Relaxed structures: I4/mmm In(001) on Fm-3m ThN(100)

5 cells of In(001) on 4 of ThN(100), with [2-10] along [011]; the film is strained by −1.3% and −1.3% in the plane and +3.1% along its normal. The learned potential PET-MAD placed the film on the substrate, for up to three pairs of terminations. DFT then relaxed up to 6 Å on each side of the interface, with the rest of the substrate held and the rest of the film rigid, and the same atoms of each slab alone.

The interface (In25N20Th20), relaxed in r2SCAN+rVV10:
65
Lattice="7.298 0 0 0 7.298 0 0 0 35.84" pbc="T T F"
Th 0.003 3.646 6.608
Th 3.651 3.646 6.608
Th 0.003 7.295 6.608
Th 3.651 7.295 6.608
N 1.83 1.828 6.676
N 5.479 1.828 6.676
N 1.83 5.477 6.676
N 5.479 5.477 6.676
N 0.003 0.001 8.986
N 3.652 0.001 8.986
N 0.003 3.65 8.986
N 3.652 3.65 8.986
Th 1.827 1.822 9.127
Th 5.476 1.822 9.127
Th 1.827 5.471 9.127
Th 5.476 5.471 9.127
Th 0 0 11.631
Th 3.649 0 11.631
N 1.825 1.825 11.631
N 5.473 1.825 11.631
Th 0 3.649 11.631
Th 3.649 3.649 11.631
N 1.825 5.473 11.631
N 5.473 5.473 11.631
Th 1.825 1.823 14.173
Th 5.474 1.826 14.184
Th 1.826 5.471 14.174
Th 5.472 5.469 14.174
N 0.006 0.001 14.392
N 3.641 3.64 14.407
N 7.294 3.654 14.402
N 3.652 7.288 14.394
N 1.822 1.832 16.532
N 5.467 1.794 16.546
N 5.487 5.489 16.532
N 1.82 5.475 16.558
Th 0.062 0.049 16.849
Th 3.577 3.589 16.864
Th 7.254 3.717 16.858
Th 3.701 7.223 16.851
In 5.535 1.894 19.56
In 4.116 4.893 19.939
In 2.555 0.458 19.97
In 1.251 3.334 19.964
In 7.005 6.187 19.991
In 3.422 2.619 22.34
In 0.453 1.189 22.371
In 6.297 4.073 22.359
In 1.941 5.542 22.437
In 4.861 7.045 22.351
In 2.69 1.022 25.033
In 5.609 2.482 25.033
In 1.23 3.942 25.033
In 4.149 5.401 25.033
In 7.069 6.861 25.033
In 4.88 0.286 27.423
In 0.501 1.745 27.423
In 3.42 3.205 27.423
In 6.339 4.664 27.423
In 1.96 6.124 27.423
In 2.691 1.02 29.827
In 5.61 2.48 29.827
In 1.231 3.94 29.827
In 4.15 5.399 29.827
In 7.069 6.859 29.827

The strained slab of I4/mmm In(001) alone (In25), relaxed in r2SCAN+rVV10:
25
Lattice="7.298 0 0 0 7.298 0 0 0 23.04" pbc="T T F"
In 2.683 0.48 6.39
In 5.602 1.939 6.39
In 1.223 3.399 6.39
In 4.142 4.859 6.39
In 7.062 6.318 6.391
In 0.494 1.208 8.9
In 3.413 2.668 8.9
In 6.332 4.128 8.9
In 1.953 5.587 8.9
In 4.872 7.047 8.9
In 2.684 0.481 11.519
In 5.603 1.941 11.519
In 1.224 3.4 11.519
In 4.143 4.86 11.519
In 7.063 6.319 11.519
In 0.495 1.204 13.91
In 3.414 2.663 13.91
In 6.333 4.123 13.91
In 1.954 5.582 13.91
In 4.874 7.042 13.91
In 2.684 0.479 16.314
In 5.604 1.939 16.314
In 1.225 3.398 16.314
In 4.144 4.858 16.314
In 7.063 6.317 16.314
